Relaxed structures: amorphous Ga30Zn29In24Si17 oxide

A learned potential made each cell by melting and quenching, and DFT then relaxed it at 0 K.

A cell of the glass, with its volume free (Ga12In10O59Si7Zn12), relaxed in r2SCAN+rVV10:
100
Lattice="10.8885 0 0 0 10.8885 0 0 0 10.8885" pbc="T T T"
O 9.034 6.312 0.077
O 1.977 1.266 0.327
Ga 3.314 2.581 0.264
O 6.868 10.626 0.27
O 4.607 1.24 0.549
Si 9.286 7.842 0.642
O 4.836 7.092 0.854
O 9.627 1.081 1.009
Ga 1.529 7.864 1.026
Si 8.82 2.483 1.2
O 3.602 4.057 1.32
Zn 3.064 10.787 1.274
O 7.208 2.336 1.437
O 10.665 8.071 1.502
Ga 6.116 0.767 1.599
O 4.522 9.655 1.625
O 7.166 5.197 1.776
O 0.001 5.421 1.805
O 8.164 8.16 1.769
Zn 6.638 6.994 2.005
Si 4.333 8.127 2.017
Zn 9.01 5.228 2.354
O 9.49 3.232 2.475
O 2.751 7.8 2.471
In 0.264 1.049 2.667
O 1.56 2.742 2.673
Zn 6.367 3.795 2.747
Ga 0.801 4.366 3.035
O 2.075 10.796 2.997
Ga 3.278 3.566 3.208
O 5.353 7.796 3.261
O 6.315 0.38 3.374
O 4.907 2.807 3.429
O 10.024 10.366 3.368
In 9.499 8.432 3.518
O 2.388 5.207 3.564
O 8.885 6.35 4.02
O 0.408 7.009 4.174
Ga 2.312 7.024 4.281
O 7.275 3.321 4.43
In 5.893 9.462 4.446
Zn 9.09 3.063 4.515
Si 2.459 10.322 4.514
Ga 6.238 1.793 4.627
O 10.623 4.434 4.587
O 10.454 1.75 4.673
Si 10.236 5.987 4.846
O 7.927 9.02 4.755
O 4.013 10.333 4.883
Zn 9.261 0.12 5.05
O 1.842 8.868 4.987
O 2.652 2.955 5.148
O 1.584 0.297 5.611
O 3.564 6.815 5.582
O 7.562 0.879 5.796
Ga 1.04 2.068 5.765
O 4.937 1.668 5.978
Si 3.757 2.705 6.342
O 10.242 6.205 6.44
O 10.02 9.674 6.382
O 5.861 9.311 6.549
Ga 0.917 9.452 6.601
O 4.414 4.101 6.937
In 8.018 9.153 6.863
Ga 3.579 5.775 7.009
Zn 4.606 10.751 7.072
O 0.348 2.88 7.246
O 2.829 2.058 7.518
O 1.788 5.202 7.547
Ga 7.221 1.281 7.585
Si 0.509 6.254 7.582
O 1.187 7.717 7.598
O 7.428 7.482 7.976
O 7.898 2.881 8.138
Zn 5.596 8.046 8.106
O 1.926 10.094 8.05
Ga 1.848 3.421 8.379
O 7.729 10.578 8.39
O 5.535 1.38 8.458
O 4.063 6.74 8.56
Zn 5.349 3.293 8.732
In 9.793 2.734 8.789
O 10.465 5.942 8.867
O 4.505 9.542 8.863
Zn 8.783 6.916 9.035
In 2.738 8.373 9.045
O 10.219 0.722 9.182
O 3.361 3.649 9.584
In 1.203 0.191 9.675
O 0.651 3.416 9.802
O 5.837 4.762 9.835
Zn 5.427 0.007 9.887
O 9.344 8.722 10.179
In 8.687 10.697 10.248
In 4.013 5.51 10.606
In 0.203 5.179 10.713
O 1.971 6.534 10.664
O 8.989 3.496 10.785
Zn 7.41 4.63 10.761
O 1.962 9.334 10.831

A cell of the glass, with its volume free (Ga12In10O59Si7Zn12), relaxed in r2SCAN+rVV10:
100
Lattice="10.6742 0 0 0 10.6742 0 0 0 10.6742" pbc="T T T"
O 2.094 5.907 0.014
Zn 3.526 7.443 0.085
O 10.016 7.961 0.052
O 4.349 0.273 0.492
O 2.046 8.695 0.625
In 9.316 1.779 0.68
Ga 6.207 10.549 0.682
Zn 4.125 2.339 1.004
O 7.21 9.03 1.041
Ga 9.038 9.205 1.124
Zn 6.75 3.164 1.392
O 7.271 1.17 1.546
Si 4.793 5.451 1.6
O 0.014 6.021 1.569
Zn 3.131 9.994 1.616
In 8.661 5.593 1.693
Ga 0.722 7.74 1.659
O 8.656 3.497 1.827
Ga 1.697 5.121 1.807
O 3.518 4.483 1.98
O 4.595 7.04 2.003
O 6.125 4.839 2.312
O 10.4 9.124 2.431
O 10.404 1.598 2.514
O 5.123 2.315 2.711
O 5.424 10.16 2.712
O 8.061 7.268 2.793
In 6.237 8.229 2.934
O 1.928 6.802 2.972
O 1.015 4.05 3.142
Ga 6.333 1.003 3.289
Ga 9.974 3.288 3.267
O 2.481 10.332 3.34
In 0.511 0.098 3.641
O 9.296 5.072 3.873
In 5.051 3.835 4.126
Ga 3.353 7.016 4.204
O 7.885 1.05 4.254
Zn 4.091 10.253 4.353
Ga 8.458 6.653 4.514
O 4.588 8.358 4.498
In 0.601 5.706 4.591
O 4.083 5.451 4.777
O 7.342 9.157 4.794
O 9.946 2.672 5.111
O 9.853 10.082 5.053
O 6.786 3.651 5.215
O 6.784 6.539 5.218
Si 8.266 10.414 5.173
O 5.24 0.87 5.25
O 9.933 7.079 5.506
O 1.428 1.396 5.654
O 2.12 6.813 5.667
O 1.31 4.172 5.858
O 4.174 3.146 6.039
Zn 6.013 8.147 5.981
In 8.107 2.418 6.136
Si 0.597 2.754 6.077
Zn 3.108 4.829 6.41
Zn 10.373 8.708 6.365
O 1.593 9.352 6.499
Si 4.818 1.77 6.562
O 8.136 0.38 6.687
In 6.818 5.142 6.745
Ga 1.97 0.357 7.074
Ga 2.508 7.876 7.129
O 8.576 4.094 7.313
O 4.308 7.443 7.26
O 3.703 0.965 7.438
O 6.083 2.049 7.647
O 6.079 9.241 7.613
O 0.215 2.58 7.661
O 7.335 6.788 8.061
O 9.545 8.877 8.168
O 5.509 4.839 8.274
O 2.528 4.942 8.315
Zn 7.818 9.904 8.259
Si 4.865 8.511 8.395
O 1.47 7.421 8.628
Ga 9.649 3.626 8.751
O 3.524 9.323 8.765
O 1.479 0.386 8.891
O 10.572 5.405 8.937
In 9.102 6.928 9.088
Si 6.673 1.936 9.213
Si 1.475 5.843 9.157
Zn 4.091 4.056 9.297
Zn 3.579 0.511 9.394
Zn 1.335 2.306 9.426
O 8.222 2.392 9.364
Ga 6.247 6.073 9.507
O 6.669 0.318 9.551
In 0.49 9.377 9.6
O 5.25 7.744 9.793
O 3.135 2.502 10.023
O 5.8 2.729 10.344
O 10.571 3.108 10.323
O 7.854 5.813 10.473
O 4.871 5.373 10.669
O 9.666 10.555 10.658

A cell of the glass, with its volume free (Ga13In9O59Si7Zn12), relaxed in r2SCAN+rVV10:
100
Lattice="10.855 0 0 0 10.855 0 0 0 10.855" pbc="T T T"
O 3.558 9.142 0.004
In 6.455 10.508 0.004
Zn 8.72 2.763 0.149
O 1.327 3.704 0.356
O 8.448 9.887 0.556
O 4.333 3.155 0.702
In 0.953 1.73 0.825
Ga 9.234 6.027 0.962
O 7.565 6.823 1.317
O 8.754 4.327 1.431
O 9.927 1.971 1.621
O 2.93 5.582 1.629
Zn 0.604 8.413 1.718
O 2.266 0.518 1.801
Zn 1.165 4.819 1.884
O 5.682 10.143 1.88
O 10.746 6.55 2.039
In 3.674 9.573 1.996
Si 4.588 3.117 2.349
O 4.955 7.261 2.364
Zn 8.747 10.027 2.538
O 5.106 4.626 2.734
Si 4.09 5.922 2.697
O 2.265 8.253 2.655
O 5.622 2.012 2.779
Ga 9.427 3.305 2.832
O 10.598 9.714 2.799
Ga 6.749 7.281 2.966
O 3.166 2.918 3.242
Ga 6.254 0.359 3.266
O 0.164 4.196 3.438
O 8.056 0.759 3.513
Ga 2.389 1.215 3.5
O 7.635 8.774 3.485
Ga 10.519 5.925 3.857
O 3.576 10.719 3.889
O 3.374 5.936 4.183
O 8.811 6.236 4.185
O 0.804 1.107 4.438
O 8.387 3.373 4.37
Ga 0.121 10.201 4.503
In 2.52 7.76 4.622
O 6.439 6.657 4.761
O 5.898 10.604 4.942
Zn 3.234 4.109 4.952
Ga 8.043 1.686 5.108
Zn 7.515 4.989 5.184
O 0.7 6.669 5.279
In 8.322 7.972 5.327
Si 4.349 10.406 5.32
O 1.49 9.342 5.424
O 4.103 8.796 5.526
O 9.541 9.647 5.532
Zn 0.282 2.235 5.924
O 1.71 3.588 6.032
O 4.735 3.807 6.025
Zn 5.47 7.59 6.145
O 3.771 0.55 6.438
O 9.376 1.627 6.458
O 6.815 1.659 6.481
Zn 4.914 2.037 6.719
Si 0.123 6.656 6.833
O 9.384 6.693 6.885
O 7.087 8.512 6.989
O 7.266 4.801 7.115
Zn 9.351 10.603 7.148
Ga 1.628 9.491 7.226
O 4.362 6.8 7.468
O 0.446 10.846 7.474
Si 1.551 3.994 7.614
O 0.667 5.371 7.647
In 5.111 4.908 7.762
O 0.683 7.893 7.787
In 7.688 2.847 7.875
O 0.514 2.84 8.099
O 3.014 9.438 8.353
O 2.918 4.149 8.454
Zn 8.725 5.528 8.512
O 5.608 3.045 8.628
Si 7.344 8.415 8.581
Ga 0.549 1.198 8.804
O 8.725 9.451 8.826
O 7.511 6.926 9.165
O 8.775 3.706 9.311
In 3.904 7.702 9.306
O 6.098 8.989 9.46
Ga 0.502 7.299 9.665
Ga 3.257 10.609 9.774
O 1.946 1.018 9.934
O 4.811 0.648 9.959
O 10.047 0.605 9.951
O 4.852 5.803 9.98
O 2.156 6.696 9.985
O 9.941 6.25 10.115
Si 9.562 9.925 10.243
Ga 5.437 2.337 10.294
In 3.007 4.765 10.494
O 10.837 8.924 10.581
O 7.107 1.679 10.759
Zn 6.412 6.447 10.757

A cell of the glass, with its volume free (Ga12In10O59Si7Zn12), relaxed in r2SCAN+rVV10:
100
Lattice="10.855 0 0 0 10.855 0 0 0 10.855" pbc="T T T"
O 2.972 7.309 0.14
Si 5.867 1.323 0.437
Ga 0.528 0.593 0.619
O 1.974 10.155 0.633
O 5.63 7.084 0.669
Ga 3.086 2.495 0.891
Ga 8.777 9.004 1.14
Ga 5.575 9.066 1.094
O 6.444 2.597 1.226
O 3.043 4.258 1.193
O 7.24 5.03 1.357
O 8.989 7.138 1.367
O 5.536 0.186 1.524
O 10.267 9.95 1.49
O 0.855 7.257 1.735
Ga 10.223 3.273 1.83
Zn 3.837 7.088 1.882
Ga 0.967 9.031 1.899
O 7.192 9.054 2.008
O 0.131 1.643 2.101
Si 7.098 3.682 2.221
Zn 7.171 6.827 2.25
O 3.125 1.43 2.43
O 4.333 8.915 2.441
Zn 3.19 10.383 2.488
O 8.581 3.183 2.722
O 0.364 4.585 2.683
Ga 2.239 4.675 2.803
Zn 10.238 6.348 2.769
Zn 5.999 10.771 3.33
O 3.116 6.214 3.353
O 1.487 9.823 3.462
O 6.33 3.946 3.634
Zn 0.835 0.949 3.713
O 6.027 6.835 3.79
O 3.333 3.761 4.047
Ga 3.609 1.984 4.197
O 8.801 5.64 4.228
In 4.716 5.278 4.393
O 10.025 7.749 4.376
O 5.222 1.243 4.543
O 6.83 9.913 4.777
In 8.145 3.761 4.897
Zn 0.131 9.234 4.934
Ga 6.422 8.177 4.961
O 10.505 0.205 5.066
O 2.085 1.523 5.1
Si 9.151 6.771 5.365
O 8.074 1.784 5.615
O 10.153 3.349 5.616
O 3.403 9.892 5.798
O 7.786 7.415 6.01
Ga 9.838 1.557 6.09
In 6.466 0.654 6.154
O 1.762 5.048 6.338
O 5.089 7.879 6.273
O 4.449 5.2 6.498
In 1.813 0.112 6.569
O 7.075 4.541 6.604
O 10.011 6.226 6.626
Ga 0.033 4.633 6.672
Si 4.305 9.177 6.889
O 0.646 9.13 7.005
Zn 6.232 6.278 7.064
Si 3.049 4.955 7.308
O 0.129 1.189 7.519
O 5.881 2.216 7.512
O 5.496 10.169 7.487
Si 6.809 3.531 7.874
Zn 1.61 7.661 7.877
O 8.362 10.627 7.974
O 3.01 3.521 8.126
O 3.363 8.776 8.2
O 8.277 3.04 8.349
O 2.802 0.732 8.428
O 2.845 6.192 8.397
O 10.83 3.975 8.485
Zn 4.299 2.093 8.558
In 10.17 9.658 8.576
In 1.348 2.341 8.76
O 6.306 7.225 8.798
O 5.968 4.309 9.038
In 6.826 9.526 9.009
In 8.707 1.429 9.427
In 4.333 7.355 9.514
O 0.365 7.863 9.514
O 8.776 5.477 9.552
Si 10.02 4.446 9.839
O 10.386 0.388 9.942
Zn 3.196 10.288 9.853
O 8.562 8.863 10.077
O 6.93 0.709 10.229
Zn 9.505 7.115 10.235
O 5.006 9.431 10.203
In 6.793 5.682 10.304
O 4.459 1.776 10.566
O 0.236 5.294 10.71
O 1.603 2.015 10.752
O 9.642 3.174 10.824
Ga 1.282 6.758 10.839

A cell of the glass, with its volume free (Ga12In10O58Si7Zn11), relaxed in r2SCAN+rVV10:
98
Lattice="10.8222 0 0 0 10.8222 0 0 0 10.8222" pbc="T T T"
O 2.543 2.504 0.141
Zn 2.332 9.829 0.12
O 6.56 10.795 0.091
O 9.256 0.938 0.242
In 9.024 4.983 0.446
Ga 0.711 7.566 0.79
Zn 3.676 6.565 0.887
O 7.592 6.673 0.944
Si 1.226 2.944 1.013
Ga 3.972 1.797 1.132
Zn 10.593 0.11 1.289
O 3.751 10.78 1.287
O 10.408 6.266 1.375
O 0.868 9.3 1.49
O 5.54 8.884 1.808
O 0.756 1.701 1.979
O 1.693 4.098 2.009
O 1.981 6.804 2.077
O 9.118 4.167 2.371
O 4.7 6.413 2.513
Si 4.419 9.828 2.489
Ga 0.717 5.458 2.642
Zn 6.766 7.451 2.641
O 4.08 2.572 2.781
O 3.137 8.952 2.957
O 10.273 10.579 3.341
In 4.612 4.465 3.424
O 6.676 4.674 3.4
Ga 1.231 9.548 3.352
Si 8.267 4.937 3.494
Ga 3.246 7.154 3.571
O 8.466 6.561 3.674
O 4.946 10.81 3.676
In 0.418 1.612 4.113
O 7.216 8.909 4.129
Zn 8.71 10.115 4.202
O 1.935 0.173 4.263
O 0.19 5.291 4.38
O 3.062 5.476 4.419
In 3.534 1.477 4.476
O 0.906 8.153 4.5
Zn 10.152 7.003 4.769
O 8.438 4.342 5.06
O 1.98 2.761 5.213
O 5.242 3.455 5.286
O 3.764 7.932 5.256
O 5.96 6.411 5.381
In 5.995 10.238 5.414
Ga 6.618 4.647 5.616
Zn 7.607 7.632 5.592
O 7.865 0.191 5.724
O 9.961 1.852 5.69
In 1.697 4.96 5.858
Zn 1.887 8.363 6.121
Si 4.924 7.375 6.239
O 4.431 0.693 6.3
Ga 9.607 3.586 6.272
O 9.241 7.278 6.441
O 5.908 8.608 6.686
Zn 4.646 2.672 6.899
Ga 8.669 1.074 7.123
O 1.366 6.69 7.143
Zn 1.529 2.525 7.247
O 0.298 4.058 7.155
O 8.304 2.915 7.436
O 7.059 5.001 7.406
O 1.795 0.656 7.64
O 4.426 6.574 7.566
O 2.83 8.959 7.659
Ga 3.478 10.634 7.675
O 3.18 3.429 7.841
O 10.641 9.562 7.837
In 10.353 7.467 8.168
O 6.029 2.548 8.268
O 10.258 1.284 8.393
Si 0.536 0.003 8.514
Si 7.177 3.767 8.548
O 7.674 0.41 8.618
Zn 6.038 6.285 8.63
In 2.718 7.125 8.805
O 4.566 10.783 9.127
Ga 5.995 1.129 9.506
O 8.937 6.471 9.548
O 6.129 4.653 9.616
O 6.633 7.877 9.586
In 4.118 3.809 9.667
O 8.343 3.541 9.803
O 0.884 7.543 9.806
Ga 9.713 2.275 9.891
O 3.297 5.604 10.143
O 0.981 10.781 10.061
Ga 8.24 10.494 10.229
Si 8.003 7.498 10.43
In 5.291 9.23 10.486
O 3.47 8.286 10.568
O 5.189 2.342 10.743
O 8.872 8.853 10.671
O 0.016 3.418 10.812

A cell of the glass, with its volume free (Ga12In10O59Si7Zn12), relaxed in r2SCAN+rVV10:
100
Lattice="10.7659 0 0 0 10.7659 0 0 0 10.7659" pbc="T T T"
O 5.579 2.81 0.138
O 8.675 2.083 0.349
O 5.274 10.724 0.299
Si 7.955 5.633 0.411
Ga 5.003 4.568 0.577
Zn 4.176 1.564 0.704
In 10.715 8.228 0.747
O 10.298 10.597 0.657
O 2.261 1.649 0.788
O 7.421 7.091 0.933
Ga 1.396 0.058 1.082
O 0.162 3.68 1.14
O 7.366 9.632 1.166
O 3.257 3.93 1.27
Ga 9.246 3.214 1.7
O 8.041 4.623 1.657
O 1.608 9.128 1.72
Si 5.968 10.476 1.841
Zn 8.799 10.752 1.929
Ga 1.551 2.847 2.027
O 5.034 5.63 2.057
O 10.166 7.022 2.249
O 7.049 0.882 2.39
O 4.556 0.698 2.539
In 6.312 7.163 2.738
O 0.833 1.159 2.792
O 5.555 9.125 2.816
Ga 3.658 4.542 3.083
O 9.134 2.843 3.453
Zn 2.057 8.788 3.504
O 1.988 3.734 3.565
O 4.889 3.129 3.717
O 9.389 0.036 3.763
Si 10.659 6.724 3.76
Si 4.622 1.514 3.981
Zn 8.416 4.672 4.043
O 1.484 6.964 4
Si 0.146 0.53 4.134
O 10.261 5.194 4.138
In 7.814 1.453 4.316
O 7.078 6.091 4.328
O 4.026 5.651 4.513
O 9.84 7.754 4.746
Zn 5.087 9.548 4.742
O 1.012 10.041 4.684
O 5.845 0.781 4.829
O 3.346 1.227 4.905
In 0.58 3.6 5.106
O 3.303 8.757 5.079
In 5.627 4.629 5.271
O 10.726 1.596 5.382
O 7.437 3.479 5.356
Zn 2.843 6.793 5.458
O 6.382 8.708 5.818
Zn 7.212 7.044 6.198
Ga 2.109 9.615 6.249
Si 9.819 8.228 6.29
O 8.009 1.085 6.521
O 8.99 9.582 6.544
O 2.254 3.406 6.689
Zn 9.936 0.505 6.85
O 0.074 4.697 6.837
In 3.682 1.728 6.931
Ga 7.109 2.585 6.949
O 5.276 3.116 6.891
O 0.571 8.476 6.897
O 5.985 5.818 6.997
O 9.009 7.064 7.122
O 1.988 0.444 7.175
O 2.487 6.007 7.194
In 6.938 10.079 7.229
Si 1.558 4.661 7.455
O 5.109 0.238 7.813
O 2.827 8.775 7.979
In 5.69 4.501 8.483
O 10.612 10.613 8.575
O 7.317 3.113 8.69
Ga 1.06 9.146 8.724
Ga 1.572 1.108 8.894
Zn 9.673 6.898 8.889
O 3.183 2.042 9.045
O 6.494 8.745 8.988
O 1.459 4.723 9.122
In 2.844 6.801 9.107
O 0.1 2.221 9.325
In 4.27 9.792 9.311
O 7.898 0.39 9.404
O 4.091 5.046 9.689
O 0.872 7.517 9.673
Ga 9.711 0.878 9.937
Zn 10.583 4.032 9.988
O 9.264 8.431 10.025
O 2.035 10.337 9.991
Zn 2.743 3.573 10.077
Ga 7.064 1.98 10.17
O 9.244 5.491 10.182
Zn 5.926 7.283 10.202
Ga 7.737 9.4 10.171
O 6.572 5.345 10.266
O 4.153 7.891 10.272
